Relaxed structures: Sc4AuZn3

In Sc4AuZn3, one Zn atom in 12 (site 3 of 3) was replaced by Li or Mg. All runs used one cell of 32 atoms, in which the atoms and the lattice relaxed.

Sc4AuZn3 (P4/mmm), relaxed in PBEsol:
{"group": "P4/mmm", "cell": {"a": 4.692, "c": 6.604}, "sites": [["Au", "1a", 0, 0, 0], ["Sc", "4i", 0, 0.5, 0.253], ["Zn", "1b", 0, 0, 0.5], ["Zn", "1c", 0.5, 0.5, 0], ["Zn", "1d", 0.5, 0.5, 0.5]]}

Sc4AuZn3 (P4/mmm), relaxed in r2SCAN+SOC:
{"group": "P4/mmm", "cell": {"a": 4.729, "c": 6.651}, "sites": [["Au", "1a", 0, 0, 0], ["Sc", "4i", 0, 0.5, 0.252], ["Zn", "1b", 0, 0, 0.5], ["Zn", "1c", 0.5, 0.5, 0], ["Zn", "1d", 0.5, 0.5, 0.5]]}

Sc4AuZn3 (P4/mmm), relaxed in HSE06:
{"group": "P4/mmm", "cell": {"a": 4.76, "c": 6.69}, "sites": [["Au", "1a", 0, 0, 0], ["Sc", "4i", 0, 0.5, 0.2516], ["Zn", "1b", 0, 0, 0.5], ["Zn", "1c", 0.5, 0.5, 0], ["Zn", "1d", 0.5, 0.5, 0.5]]}

Li substituting for Zn (site 3 of 3) in Sc4AuZn3 (P4/mmm), 1 in 12, relaxed in r2SCAN:
{"group": "I4/mmm", "cell": {"a": 9.473, "c": 13.36}, "sites": [["Au", "8f", 0.25, 0.25, 0.25], ["Li", "2a", 0, 0, 0], ["Sc", "16n", 0, 0.2485, 0.3769], ["Sc", "16n", 0, 0.2525, 0.1252], ["Zn", "2b", 0, 0, 0.5], ["Zn", "4c", 0, 0.5, 0], ["Zn", "4d", 0, 0.5, 0.25], ["Zn", "4e", 0, 0, 0.2455], ["Zn", "8h", 0.2459, 0.2459, 0]]}

Li substituting for Zn (site 3 of 3) in Sc4AuZn3 (P4/mmm), 1 in 12, relaxed in PBEsol:
{"group": "I4/mmm", "cell": {"a": 9.393, "c": 13.241}, "sites": [["Au", "8f", 0.25, 0.25, 0.25], ["Li", "2a", 0, 0, 0], ["Sc", "16n", 0, 0.2487, 0.3771], ["Sc", "16n", 0, 0.2525, 0.1248], ["Zn", "2b", 0, 0, 0.5], ["Zn", "4c", 0, 0.5, 0], ["Zn", "4d", 0, 0.5, 0.25], ["Zn", "4e", 0, 0, 0.246], ["Zn", "8h", 0.2463, 0.2463, 0]]}

Li substituting for Zn (site 3 of 3) in Sc4AuZn3 (P4/mmm), 1 in 12, relaxed in r2SCAN+SOC:
{"group": "I4/mmm", "cell": {"a": 9.47, "c": 13.33}, "sites": [["Au", "8f", 0.25, 0.25, 0.25], ["Li", "2a", 0, 0, 0], ["Sc", "16n", 0, 0.2486, 0.3767], ["Sc", "16n", 0, 0.2526, 0.1254], ["Zn", "2b", 0, 0, 0.5], ["Zn", "4c", 0, 0.5, 0], ["Zn", "4d", 0, 0.5, 0.25], ["Zn", "4e", 0, 0, 0.2454], ["Zn", "8h", 0.2459, 0.2459, 0]]}

Li substituting for Zn (site 3 of 3) in Sc4AuZn3 (P4/mmm), 1 in 12, relaxed in HSE06:
{"group": "I4/mmm", "cell": {"a": 9.518, "c": 13.435}, "sites": [["Au", "8f", 0.25, 0.25, 0.25], ["Li", "2a", 0, 0, 0], ["Sc", "16n", 0, 0.2489, 0.376], ["Sc", "16n", 0, 0.2512, 0.1253], ["Zn", "2b", 0, 0, 0.5], ["Zn", "4c", 0, 0.5, 0], ["Zn", "4d", 0, 0.5, 0.25], ["Zn", "4e", 0, 0, 0.2462], ["Zn", "8h", 0.2468, 0.2468, 0]]}

Mg substituting for Zn (site 3 of 3) in Sc4AuZn3 (P4/mmm), 1 in 12, relaxed in r2SCAN:
{"group": "I4/mmm", "cell": {"a": 9.502, "c": 13.382}, "sites": [["Au", "8f", 0.25, 0.25, 0.25], ["Mg", "2a", 0, 0, 0], ["Sc", "16n", 0, 0.2474, 0.3776], ["Sc", "16n", 0, 0.2575, 0.1275], ["Zn", "2b", 0, 0, 0.5], ["Zn", "4c", 0, 0.5, 0], ["Zn", "4d", 0, 0.5, 0.25], ["Zn", "4e", 0, 0, 0.244], ["Zn", "8h", 0.2438, 0.2438, 0]]}

Mg substituting for Zn (site 3 of 3) in Sc4AuZn3 (P4/mmm), 1 in 12, relaxed in PBEsol:
{"group": "I4/mmm", "cell": {"a": 9.419, "c": 13.271}, "sites": [["Au", "8f", 0.25, 0.25, 0.25], ["Mg", "2a", 0, 0, 0], ["Sc", "16n", 0, 0.2476, 0.3778], ["Sc", "16n", 0, 0.2574, 0.1271], ["Zn", "2b", 0, 0, 0.5], ["Zn", "4c", 0, 0.5, 0], ["Zn", "4d", 0, 0.5, 0.25], ["Zn", "4e", 0, 0, 0.2446], ["Zn", "8h", 0.2444, 0.2444, 0]]}

Mg substituting for Zn (site 3 of 3) in Sc4AuZn3 (P4/mmm), 1 in 12, relaxed in r2SCAN+SOC:
{"group": "I4/mmm", "cell": {"a": 9.495, "c": 13.366}, "sites": [["Au", "8f", 0.25, 0.25, 0.25], ["Mg", "2a", 0, 0, 0], ["Sc", "16n", 0, 0.2474, 0.3774], ["Sc", "16n", 0, 0.2575, 0.1277], ["Zn", "2b", 0, 0, 0.5], ["Zn", "4c", 0, 0.5, 0], ["Zn", "4d", 0, 0.5, 0.25], ["Zn", "4e", 0, 0, 0.2439], ["Zn", "8h", 0.2439, 0.2439, 0]]}

Mg substituting for Zn (site 3 of 3) in Sc4AuZn3 (P4/mmm), 1 in 12, relaxed in HSE06:
{"group": "I4/mmm", "cell": {"a": 9.55, "c": 13.449}, "sites": [["Au", "8f", 0.25, 0.25, 0.25], ["Mg", "2a", 0, 0, 0], ["Sc", "16n", 0, 0.2479, 0.3769], ["Sc", "16n", 0, 0.2564, 0.1275], ["Zn", "2b", 0, 0, 0.5], ["Zn", "4c", 0, 0.5, 0], ["Zn", "4d", 0, 0.5, 0.25], ["Zn", "4e", 0, 0, 0.2452], ["Zn", "8h", 0.2449, 0.2449, 0]]}
